Relaxed surfaces of BiF3 (P-3c1)

Miller indices refer to the conventional cell with roughly a = 7.0 Å, c = 7.2 Å. A slab's termination, or an adsorbate's site, needn't be the most stable one. Unless it was free, the lattice is the bulk crystal's, which may come from another functional.

A (0001) slab (12 Bi and 36 F atoms), relaxed in r2SCAN with the first 18 atoms held:
48
Lattice="7.042 0 0 -3.521 6.0985 0 0 0 27.6618" pbc="T T F"
F 0 4.066 11.542
F 0 0 12.037
Bi 2.435 0 12.037
Bi -1.217 2.109 12.037
Bi 2.304 3.99 12.037
F 3.521 2.033 12.533
F 0.866 2.288 13.258
F -1.973 4.204 13.258
F 1.106 5.705 13.258
F 2.415 0.394 14.404
F 5.494 1.894 14.404
F 2.655 3.811 14.404
F 0 4.066 15.129
F 0 0 15.624
Bi 4.607 0 15.624
Bi 1.217 2.109 15.624
Bi -2.304 3.99 15.624
F 3.521 2.033 16.12
F 2.624 0.599 7.323
F 5.211 1.973 7.323
F 2.727 3.526 7.323
F 0 4.066 7.742
F 0 0 8.462
Bi 4.516 0.071 8.479
Bi 1.324 2.152 8.479
Bi 4.723 3.875 8.479
F 3.521 2.033 9.268
F -0.903 2.402 9.691
F 1.893 4.115 9.691
F -0.989 5.68 9.691
F 4.717 0.353 10.805
F 1.468 1.837 10.805
F 4.378 3.909 10.805
F -0.857 2.189 16.857
F 2.053 4.262 16.857
F -1.196 5.746 16.857
F 4.51 0.418 17.971
F 1.628 1.983 17.971
F 4.424 3.697 17.971
F 0 4.066 18.394
F 0 0 19.199
Bi -1.202 2.223 19.183
Bi 2.197 3.946 19.183
Bi -0.995 6.028 19.183
F 3.521 2.033 19.92
F 0.794 2.572 20.339
F -1.69 4.125 20.339
F 0.897 5.5 20.339

A (10-11) slab (18 Bi and 54 F atoms), relaxed in r2SCAN with the first 32 atoms held:
72
Lattice="7.042 0 0 3.521 9.4156 0 0 0 28.8175" pbc="T T F"
Bi 2.304 4.248 11.641
F 6.176 7.153 11.876
F 5.936 0.824 12.014
F 7.042 4.576 12.019
F 1.106 2.207 12.157
F 3.521 7.87 12.152
F 4.387 5.294 12.295
Bi 8.259 8.199 12.531
F 3.521 2.882 13.247
Bi 5.956 2.882 13.247
F 5.494 9.268 13.158
F 9.015 5.911 13.336
Bi 4.738 6.98 13.964
F 4.387 0.47 14.2
F 8.148 3.557 14.338
F 7.042 7.309 14.343
F 7.042 1.188 14.475
F 5.936 4.939 14.48
F 9.697 8.026 14.618
Bi 2.304 1.516 14.854
F 5.069 2.585 15.481
F 3.521 5.615 15.57
Bi 8.128 5.615 15.57
F 5.069 8.644 15.66
Bi 5.825 0.298 16.287
F 2.655 3.203 16.523
F 3.521 0.626 16.666
F 5.936 6.29 16.661
F 7.042 3.92 16.798
F 8.148 7.672 16.803
F 0.866 1.344 16.941
Bi 4.738 4.249 17.177
F 6.3 1.52 7.382
F 3.444 2.295 7.392
F 2.013 4.939 7.355
Bi 1.373 2.693 8.069
F 5.606 3.833 8.526
F 1.781 0.568 8.634
Bi 9.283 6.723 8.662
F 7.144 6.782 8.664
Bi 4.96 1.755 9.043
F 9.363 8.94 9.448
F 7.973 4.456 9.65
F 3.489 5.135 9.708
F 4.601 7.447 9.672
F 7.074 1.985 9.818
F 2.621 2.62 9.909
Bi 5.787 5.453 10.224
Bi 1.203 0.082 10.842
F 8.697 6.584 10.77
F 3.449 0.079 10.922
F 5.019 3.249 10.986
F 2.023 5.247 17.832
F 3.593 8.418 17.896
F 5.387 1.912 18.047
Bi 5.839 8.414 17.976
Bi 1.255 3.043 18.594
F 4.421 5.876 18.909
F 7.01 6.512 19
F 2.441 1.05 19.145
F 3.553 3.361 19.109
F 6.11 4.04 19.167
F 8.242 8.972 19.369
Bi 9.124 6.742 19.774
F 6.94 1.714 20.154
Bi 4.801 1.774 20.156
F 5.261 7.928 20.183
F 8.478 4.663 20.291
Bi 5.669 5.804 20.749
F 3.598 6.202 21.425
F 7.784 6.977 21.435
F 5.029 3.557 21.463

A (10-10) slab (12 Bi and 36 F atoms), relaxed in r2SCAN with the first 16 atoms held:
48
Lattice="7.042 0 0 0 7.1736 0 0 0 25.1343" pbc="T T F"
F 5.069 3.014 11.412
F 1.973 6.601 11.412
F 0 1.298 11.551
Bi 2.304 1.793 11.627
F 0 4.885 11.551
Bi 4.738 5.38 11.627
F 4.387 0.573 11.806
F 2.655 4.16 11.806
F 0.866 3.014 13.329
F 6.176 6.601 13.329
Bi 5.825 1.793 13.508
Bi 1.217 5.38 13.508
F 3.521 2.289 13.584
F 3.521 5.876 13.584
F 1.548 0.573 13.722
F 5.494 4.16 13.722
F 4.405 3.157 6.833
F 2.637 6.744 6.833
Bi 2.616 1.724 7.533
F 0.212 2.129 7.549
Bi 4.426 5.311 7.533
F 6.83 5.716 7.549
F 4.666 0.654 7.833
F 2.376 4.241 7.833
F 1.464 0.536 9.115
F 5.578 4.123 9.115
Bi 6.074 1.865 9.396
Bi 0.968 5.452 9.396
F 3.469 2.182 9.481
F 3.573 5.769 9.481
F 0.937 3.045 9.899
F 6.105 6.632 9.899
F 4.458 0.542 15.235
F 2.584 4.129 15.235
F 6.99 1.405 15.653
Bi 2.553 1.721 15.738
F 0.052 4.992 15.653
Bi 4.489 5.308 15.738
F 4.985 3.051 16.019
F 2.057 6.638 16.019
F 1.145 2.933 17.301
F 5.897 6.52 17.301
F 3.733 1.458 17.585
Bi 6.137 1.862 17.601
F 3.309 5.045 17.585
Bi 0.905 5.449 17.601
F 0.884 0.43 18.302
F 6.158 4.017 18.302

A (21-30) slab (30 Bi and 90 F atoms), relaxed in r2SCAN with the first 44 atoms held:
120
Lattice="7.1736 0 0 0 18.6314 0 0 0 25.9852" pbc="T T F"
Bi 1.793 11.007 11.043
Bi 5.38 4.813 11.129
F 2.289 17.301 11.072
F 5.876 17.301 11.072
F 0.573 5.086 11.413
F 6.601 10.898 11.422
F 3.014 1.261 11.7
F 0.573 0.488 11.848
Bi 5.38 0.871 11.754
F 6.601 7.497 11.832
F 1.793 13.308 11.84
F 5.38 13.308 11.84
Bi 1.793 7.114 11.926
F 4.16 6.724 11.98
F 6.601 2.898 12.267
F 0.573 15.718 12.259
Bi 1.793 3.171 12.551
F 1.298 9.316 12.608
F 4.885 9.316 12.608
Bi 5.38 15.609 12.637
F 4.16 3.414 12.862
F 3.014 15.461 13.002
F 4.16 17.809 12.983
F 3.014 11.225 13.123
Bi 1.793 17.661 13.348
F 2.289 5.323 13.377
F 5.876 5.323 13.377
Bi 5.38 11.467 13.434
F 0.573 11.741 13.718
F 6.601 17.552 13.727
F 3.014 7.915 14.005
F 1.793 1.331 14.145
F 5.38 1.331 14.145
Bi 5.38 7.525 14.059
F 6.601 14.151 14.137
F 0.573 7.142 14.153
Bi 1.793 13.768 14.231
F 4.16 13.378 14.286
F 0.573 3.741 14.564
F 6.601 9.552 14.572
Bi 5.38 3.632 14.942
Bi 1.793 9.825 14.856
F 1.298 15.97 14.913
F 4.885 15.97 14.913
F 1.499 10.422 7.018
Bi 1.568 12.576 7.013
F 1.585 5.911 7.104
F 6.578 12.697 7.18
F 5.336 0.048 7.415
F 0.439 2.61 7.389
F 3.92 4.222 7.758
F 3.622 12.365 7.814
Bi 1.512 8.134 7.854
F 1.601 14.558 7.935
F 4.858 14.728 7.961
Bi 5.527 2.284 8.097
F 6.533 8.01 8.092
F 2.894 1.958 8.306
F 3.728 8.527 8.352
Bi 1.928 4.191 8.542
F 3.033 16.852 8.526
F 5.66 10.625 8.717
Bi 5.156 16.769 8.833
F 6.467 4.103 9.12
F 1.156 12.271 9.076
Bi 5.363 12.739 9.145
F 0.579 16.994 9.186
F 6.646 1.008 9.506
F 1.674 6.773 9.532
F 5.125 6.485 9.631
F 0.92 9.347 9.589
Bi 1.888 0.492 9.737
F 4.182 0.084 9.822
Bi 5.26 8.669 9.94
F 6.749 14.705 9.919
Bi 1.643 15.31 10.115
F 4.774 2.596 10.215
F 1.352 2.617 10.294
F 3.82 11.656 10.383
F 3.06 4.606 10.535
F 4.225 15.432 10.477
F 3.106 9.007 10.797
F 4.067 5.632 15.188
F 4.113 10.033 15.451
F 2.949 17.838 15.508
F 3.354 2.983 15.602
F 5.822 12.022 15.691
F 2.399 12.043 15.77
Bi 5.531 17.96 15.871
Bi 1.914 5.97 16.045
F 0.424 18.565 16.066
Bi 5.285 14.147 16.249
F 2.991 14.555 16.163
F 6.254 5.292 16.396
F 2.049 8.154 16.354
F 5.5 7.866 16.453
F 0.528 13.631 16.479
Bi 1.811 1.899 16.841
F 6.595 16.276 16.799
F 6.017 2.368 16.909
F 0.707 10.536 16.866
Bi 2.018 16.501 17.153
F 1.513 4.013 17.268
Bi 5.245 10.448 17.443
F 4.14 16.418 17.459
F 3.445 6.112 17.633
F 4.279 12.68 17.679
F 0.641 6.629 17.893
Bi 1.646 12.355 17.888
F 2.316 18.543 18.024
F 5.573 0.081 18.05
Bi 5.662 6.505 18.131
F 3.551 2.274 18.171
F 3.253 10.417 18.227
F 6.735 12.029 18.596
F 1.837 14.59 18.57
F 0.596 1.942 18.806
F 5.589 8.728 18.882
Bi 5.605 2.063 18.972
F 5.675 4.217 18.967
